Relaxed point defects in Mg3ZnTe4 (P-43m)

Each is one defect in a periodic cell, named by the atoms that it adds and removes. Nearby atoms may have rearranged, and its site needn't be the most stable one. Unless it was free, the lattice is the bulk crystal's, which may come from another functional.

One interstitial Ni atom (Mg24NiTe32Zn8), relaxed in r2SCAN with the lattice free:
65
Lattice="12.7517 0.0379 0.0379 0.0379 12.7714 0.0046 12.8275 12.8139 12.8139" pbc="T T T"
Mg 9.594 3.214 0.039
Zn 6.398 6.426 0.026
Zn 6.339 0.061 0.058
Ni 4.047 0.531 0.528
Te 1.663 1.436 1.433
Te 7.955 1.576 1.574
Te 11.263 4.826 1.587
Te 4.865 4.877 1.563
Te 14.29 7.944 1.582
Te 7.959 7.955 1.576
Te 4.774 11.135 1.605
Te 11.242 11.243 1.568
Mg 6.387 3.2 3.197
Mg 12.879 3.181 3.179
Mg 3.223 6.418 3.2
Mg 9.607 6.389 3.215
Mg 12.788 9.615 3.23
Mg 9.632 12.813 3.215
Mg 6.458 9.608 3.251
Mg 16.028 12.81 3.292
Te 7.945 4.851 4.848
Te 4.878 7.953 4.847
Te 11.301 14.361 4.827
Te 14.352 4.86 4.857
Te 11.241 7.952 4.86
Te 7.988 11.27 4.869
Te 14.328 11.263 4.881
Te 17.654 14.376 4.917
Zn 6.414 6.402 6.399
Zn 12.788 6.4 6.398
Mg 9.606 9.597 6.414
Mg 15.981 9.629 6.427
Zn 12.782 12.801 6.414
Mg 9.645 15.99 6.391
Zn 19.188 12.838 6.466
Mg 16.013 16.012 6.457
Te 14.34 7.947 7.944
Te 14.328 14.356 7.946
Te 20.704 7.995 7.992
Te 11.235 11.254 7.961
Te 17.633 11.271 7.975
Te 7.997 14.35 7.956
Te 11.279 17.635 7.954
Te 17.668 17.66 7.992
Mg 12.775 9.579 9.576
Mg 19.173 9.652 9.649
Mg 15.946 12.8 9.587
Mg 12.826 16.004 9.616
Mg 19.248 16.063 9.647
Mg 9.643 19.189 9.599
Mg 16.019 19.201 9.631
Mg 22.357 12.833 9.665
Te 14.335 11.214 11.211
Te 11.28 14.342 11.244
Te 17.564 14.418 11.174
Te 20.685 11.318 11.315
Te 14.366 17.655 11.265
Te 20.778 17.681 11.31
Te 17.671 20.75 11.272
Te 24.024 20.773 11.294
Zn 12.809 12.758 12.756
Mg 16.066 16.066 12.812
Zn 25.572 19.226 12.841
Mg 15.984 22.361 12.802
Mg 22.394 22.439 12.835
